Relaxed structures: Fd-3m LaPt2(110) on Pnma CaZrO3(100)

1 cell of LaPt2(110) on 1 of CaZrO3(100), with [1-10] along [001]; the film is strained by +2.5% and +1.0% in the plane and −1.5% along its normal. The learned potential PET-MAD placed the film on the substrate, for up to three pairs of terminations. DFT then relaxed up to 6 Å on each side of the interface, with the rest of the substrate held and the rest of the film rigid, and the same atoms of each slab alone.

The interface (14 Ca, 10 La, 42 O, 20 Pt and 14 Zr atoms), relaxed in r2SCAN+rVV10:
100
Lattice="5.572 0 0 0 7.9986 0 0 0 48" pbc="T T F"
O 3.696 0.136 7.243
O 3.696 3.867 7.237
O 0.54 2.001 7.733
Ca 2.909 6.001 7.917
Zr 5.404 0.099 8.155
Ca 2.717 2.005 8.194
Zr 5.404 3.903 8.152
O 5.246 6 8.197
O 1.7 4.42 9.22
O 1.697 7.573 9.223
O 4.57 0.414 9.919
O 4.569 3.583 9.915
Ca 0.105 6 10.642
O 2.192 2 10.683
Zr 2.747 0.003 10.937
Zr 2.748 3.997 10.937
O 3.389 5.998 11.132
Ca 5.497 2.001 11.327
O 1.116 4.466 12.127
O 1.117 7.531 12.129
O 3.882 0.454 12.693
O 3.882 3.545 12.693
Ca 2.711 5.999 13.542
O 0.597 2 13.605
Zr 0 0 13.844
Zr 0 3.999 13.844
Ca 2.861 2 14.146
O 4.975 5.999 14.083
O 1.69 4.454 14.995
O 1.69 7.544 14.995
O 4.475 0.454 15.576
O 4.475 3.545 15.576
Ca 0.075 5.999 16.425
O 2.189 2 16.488
Zr 2.786 0 16.727
Zr 2.786 3.999 16.727
Ca 5.497 2 17.029
O 3.383 5.999 16.965
O 1.096 4.454 17.877
O 1.096 7.544 17.877
O 3.882 0.454 18.459
O 3.882 3.545 18.459
Ca 2.711 5.999 19.308
O 0.597 2 19.371
Zr 0 0 19.61
Zr 0 3.999 19.61
O 4.975 5.999 19.848
Ca 2.861 2 19.911
O 1.69 4.454 20.76
O 1.69 7.544 20.76
O 4.478 0.406 21.342
O 4.468 3.534 21.345
Ca 0.07 6.077 22.144
O 2.236 2.007 22.225
Zr 2.788 0.003 22.549
Zr 2.802 4.015 22.485
Ca 5.557 1.922 22.666
O 3.393 6 22.741
O 0.996 4.488 23.524
O 1.086 7.556 23.636
O 3.857 0.449 24.279
O 3.722 3.657 24.344
O 0.666 2.031 24.854
Ca 2.747 5.998 25.137
Zr 0.052 3.972 25.192
Zr 0.008 0.059 25.422
Ca 2.748 2.128 25.736
O 4.951 6.015 25.762
O 1.546 4.436 26.391
O 1.743 7.525 26.573
Pt 5.079 1.495 27.571
La 0.39 5.814 28.018
La 2.72 0.278 28.662
Pt 4.208 3.553 29.028
Pt 1.495 3.217 29.051
Pt 2.729 5.543 29.993
Pt 5.51 1.313 30.184
La 5.569 4.532 31.422
La 2.764 2.356 31.532
Pt 1.337 7.38 31.504
Pt 4.122 7.41 31.518
Pt 2.777 5.361 32.799
Pt 5.562 1.36 32.863
La 2.76 0.365 34.182
Pt 1.375 3.374 34.178
Pt 4.153 3.382 34.181
La 5.551 6.39 34.179
Pt 5.547 1.383 35.54
Pt 2.76 5.376 35.543
La 2.76 2.351 36.794
La 5.545 4.441 36.814
Pt 1.372 7.364 36.904
Pt 4.158 7.361 36.901
Pt 5.551 1.321 38.202
Pt 2.763 5.656 38.526
Pt 1.388 3.413 39.229
Pt 4.141 3.412 39.23
La 5.544 6.134 39.811
La 2.756 0.628 39.852
Pt 5.545 0.828 40.771

The strained slab of Fd-3m LaPt2(110) alone (10 La and 20 Pt atoms), relaxed in r2SCAN+rVV10:
30
Lattice="5.572 0 0 0 7.9986 0 0 0 26.88" pbc="T T F"
Pt 0.025 0.855 6.873
La 2.812 0.64 7.871
La 0.025 6.237 7.874
Pt 1.438 3.472 8.362
Pt 4.188 3.467 8.362
Pt 2.816 5.693 9.101
Pt 0.03 1.422 9.444
Pt 1.427 7.442 10.702
Pt 4.204 7.442 10.701
La 2.816 2.414 10.793
La 0.031 4.482 10.789
Pt 2.817 5.409 12.004
Pt 0.029 1.4 12.104
La 2.815 0.417 13.426
Pt 1.431 3.426 13.422
Pt 4.209 3.434 13.425
La 0.035 6.442 13.423
Pt 0.03 1.435 14.784
Pt 2.816 5.428 14.787
La 2.816 2.403 16.038
La 0.028 4.493 16.058
Pt 1.428 7.416 16.148
Pt 4.213 7.413 16.145
Pt 0.035 1.373 17.446
Pt 2.819 5.708 17.77
Pt 1.443 3.465 18.472
Pt 4.197 3.464 18.474
La 2.812 0.68 19.096
La 0.028 6.186 19.055
Pt 0.029 0.88 20.015

The interface (14 Ca, 10 La, 42 O, 20 Pt and 14 Zr atoms), relaxed in r2SCAN+rVV10:
100
Lattice="5.572 0 0 0 7.9986 0 0 0 46.08" pbc="T T F"
O 3.696 0.136 6.639
O 3.696 3.867 6.633
O 0.54 2.001 7.129
Ca 2.909 6.001 7.313
Zr 5.404 3.903 7.548
Zr 5.404 0.099 7.551
Ca 2.717 2.005 7.59
O 5.246 6 7.592
O 1.7 4.42 8.616
O 1.697 7.573 8.619
O 4.57 0.414 9.315
O 4.569 3.583 9.311
Ca 0.105 6 10.038
O 2.192 2 10.079
Zr 2.747 0.003 10.333
Zr 2.748 3.997 10.333
O 3.389 5.998 10.528
Ca 5.497 2.001 10.723
O 1.116 4.466 11.523
O 1.117 7.531 11.525
O 3.882 0.454 12.089
O 3.882 3.545 12.089
Ca 2.711 5.999 12.938
O 0.597 2 13.001
Zr 0 0 13.24
Zr 0 3.999 13.24
Ca 2.861 2 13.542
O 4.975 5.999 13.479
O 1.69 4.454 14.391
O 1.69 7.544 14.391
O 4.475 0.454 14.972
O 4.475 3.545 14.972
Ca 0.075 5.999 15.821
O 2.189 2 15.884
Zr 2.786 0 16.123
Zr 2.786 3.999 16.123
Ca 5.497 2 16.425
O 3.383 5.999 16.361
O 1.096 4.454 17.273
O 1.096 7.544 17.273
O 3.882 0.454 17.855
O 3.882 3.545 17.855
Ca 2.711 5.999 18.704
O 0.597 2 18.767
Zr 0 0 19.005
Zr 0 3.999 19.005
O 4.975 5.999 19.244
Ca 2.861 2 19.307
O 1.69 4.454 20.156
O 1.69 7.544 20.156
O 4.423 0.501 20.691
O 4.469 3.593 20.754
Ca 0.055 5.911 21.541
O 2.179 2.015 21.686
Zr 2.756 3.999 21.926
Zr 2.813 7.995 21.889
Ca 5.463 2.035 22.178
O 3.385 6.016 22.162
O 0.966 7.55 22.868
O 1.088 4.494 23.09
O 3.939 0.522 23.561
O 3.88 3.629 23.671
O 0.519 1.979 24.465
Ca 2.766 5.794 24.525
Zr 0.125 7.955 24.594
Zr 5.57 3.952 24.92
Ca 2.763 1.98 25.04
O 4.953 6.087 25.308
O 1.972 7.751 25.377
O 1.824 4.099 25.793
Pt 4.658 3.098 27.324
Pt 1.91 7.143 27.362
La 4.713 6.264 27.797
La 1.913 4.01 28.059
Pt 0.439 1.087 28.727
Pt 3.223 1.121 28.718
Pt 1.853 6.97 29.93
Pt 4.635 3.134 29.971
La 1.835 2.135 31.217
La 4.623 7.941 31.154
Pt 0.453 5.057 31.301
Pt 3.233 5.065 31.307
Pt 4.618 3.08 32.621
Pt 1.832 7.073 32.624
Pt 0.438 1.08 33.98
Pt 3.233 1.072 33.977
La 1.836 4.087 33.978
La 4.617 6.061 33.981
Pt 4.62 3.109 35.346
Pt 1.835 7.044 35.344
La 4.627 0.054 36.548
La 1.84 2.097 36.55
Pt 0.449 5.07 36.721
Pt 3.233 5.086 36.724
Pt 4.614 3.335 38.31
Pt 1.829 6.821 38.313
Pt 0.449 1.087 38.948
Pt 3.239 1.064 38.946
La 1.829 3.889 39.4
La 4.62 6.28 39.412

The strained slab of Fd-3m LaPt2(110) alone (10 La and 20 Pt atoms), relaxed in r2SCAN+rVV10:
30
Lattice="5.572 0 0 0 7.9986 0 0 0 25.6" pbc="T T F"
La 1.758 3.41 6.663
Pt 4.546 2.987 6.868
Pt 1.754 6.255 7.036
La 4.548 5.808 7.964
Pt 0.385 0.986 8.271
Pt 3.165 0.993 8.275
Pt 4.57 3.082 9.494
Pt 1.78 7.028 9.528
La 1.781 2.281 10.595
La 4.567 0.066 10.796
Pt 0.384 5.109 10.88
Pt 3.181 5.106 10.879
Pt 4.571 3.104 12.167
Pt 1.785 7.098 12.17
Pt 0.392 1.104 13.525
Pt 3.186 1.096 13.523
La 1.79 4.111 13.524
La 4.57 6.086 13.526
Pt 4.574 3.133 14.891
Pt 1.788 7.068 14.89
La 4.581 0.078 16.094
La 1.793 2.121 16.096
Pt 0.403 5.094 16.267
Pt 3.186 5.11 16.269
Pt 4.567 3.359 17.856
Pt 1.782 6.845 17.859
Pt 0.402 1.112 18.493
Pt 3.193 1.089 18.492
La 1.782 3.913 18.946
La 4.573 6.304 18.957

The interface (14 Ca, 10 La, 42 O, 20 Pt and 14 Zr atoms), relaxed in r2SCAN+rVV10:
100
Lattice="5.572 0 0 0 7.9986 0 0 0 46.08" pbc="T T F"
O 3.696 0.136 6.617
O 3.696 3.867 6.611
O 0.54 2.001 7.107
Ca 2.909 6.001 7.29
Zr 5.404 0.099 7.529
Zr 5.404 3.903 7.526
Ca 2.717 2.005 7.567
O 5.246 6 7.57
O 1.7 4.42 8.593
O 1.697 7.573 8.597
O 4.57 0.414 9.293
O 4.569 3.583 9.289
Ca 0.105 6 10.016
O 2.192 2 10.057
Zr 2.747 0.003 10.311
Zr 2.748 3.997 10.311
O 3.389 5.998 10.506
Ca 5.497 2.001 10.701
O 1.116 4.466 11.501
O 1.117 7.531 11.503
O 3.882 0.454 12.067
O 3.882 3.545 12.067
Ca 2.711 5.999 12.916
O 0.597 2 12.979
Zr 0 0 13.218
Zr 0 3.999 13.218
Ca 2.861 2 13.52
O 4.975 5.999 13.457
O 1.69 4.454 14.368
O 1.69 7.544 14.368
O 4.475 0.454 14.95
O 4.475 3.545 14.95
Ca 0.075 5.999 15.799
O 2.189 2 15.862
Zr 2.786 0 16.101
Zr 2.786 3.999 16.101
O 3.383 5.999 16.339
Ca 5.497 2 16.402
O 1.096 4.454 17.251
O 1.096 7.544 17.251
O 3.882 0.454 17.832
O 3.882 3.545 17.832
O 0.597 2 18.744
Ca 2.711 5.999 18.681
Zr 0 0 18.983
Zr 0 3.999 18.983
O 4.975 5.999 19.222
Ca 2.861 2 19.285
O 1.69 4.454 20.134
O 1.69 7.544 20.134
O 4.481 0.451 20.731
O 4.447 3.535 20.689
Ca 0.075 5.963 21.532
O 2.21 1.976 21.636
Zr 2.756 3.991 21.863
Zr 2.823 7.994 21.889
Ca 5.515 2.053 22.12
O 3.387 5.988 22.072
O 0.999 4.353 22.928
O 1.085 7.461 23.007
O 3.844 3.626 23.616
O 3.883 0.391 23.683
O 0.608 1.951 24.361
Ca 2.836 5.934 24.393
Zr 0.145 7.962 24.713
Zr 0.013 3.905 24.796
Ca 2.768 2.182 25.022
O 4.99 6.031 25.207
O 1.723 4.414 25.602
O 1.83 7.469 25.788
Pt 4.761 2.797 27.4
La 0.679 5.66 27.432
La 3.211 7.869 27.658
Pt 1.99 2.725 27.876
Pt 0.352 0.732 28.736
Pt 3.503 4.826 28.736
Pt 1.912 6.767 30.147
Pt 4.708 6.777 30.226
La 3.295 1.8 30.312
La 0.51 3.812 30.267
Pt 0.547 0.774 31.509
Pt 3.27 4.796 31.523
Pt 1.906 2.779 32.877
Pt 4.684 2.787 32.879
La 0.51 5.794 32.878
La 3.291 7.768 32.88
Pt 0.505 0.788 34.238
Pt 3.291 4.781 34.242
La 3.288 1.716 35.621
La 0.502 3.853 35.623
Pt 1.901 6.786 35.577
Pt 4.691 6.782 35.577
Pt 0.509 0.747 36.89
Pt 3.293 4.821 36.885
Pt 1.898 2.79 38.13
Pt 4.68 2.785 38.131
La 3.284 0.005 38.867
La 0.497 5.582 38.862
Pt 0.497 0.553 39.46
Pt 3.286 5.039 39.456

The strained slab of Fd-3m LaPt2(110) alone (10 La and 20 Pt atoms), relaxed in r2SCAN+rVV10:
30
Lattice="5.572 0 0 0 7.9986 0 0 0 25.6" pbc="T T F"
La 0.498 5.523 6.871
La 3.284 7.994 6.867
Pt 1.893 2.756 7.266
Pt 4.678 2.758 7.266
Pt 0.498 0.539 7.96
Pt 3.284 4.976 7.961
Pt 1.892 6.758 9.49
Pt 4.678 6.756 9.489
La 3.286 1.743 9.677
La 0.5 3.767 9.678
Pt 0.497 0.723 10.864
Pt 3.284 4.794 10.864
Pt 1.897 2.753 12.224
Pt 4.675 2.761 12.227
La 0.501 5.768 12.226
La 3.282 7.743 12.228
Pt 0.497 0.762 13.586
Pt 3.282 4.755 13.589
Pt 1.892 6.76 14.925
Pt 4.682 6.757 14.925
La 3.28 1.691 14.968
La 0.493 3.828 14.971
Pt 0.501 0.721 16.238
Pt 3.284 4.796 16.233
Pt 1.889 2.764 17.478
Pt 4.671 2.76 17.479
La 0.488 5.557 18.209
La 3.275 7.978 18.214
Pt 0.488 0.527 18.808
Pt 3.277 5.013 18.803
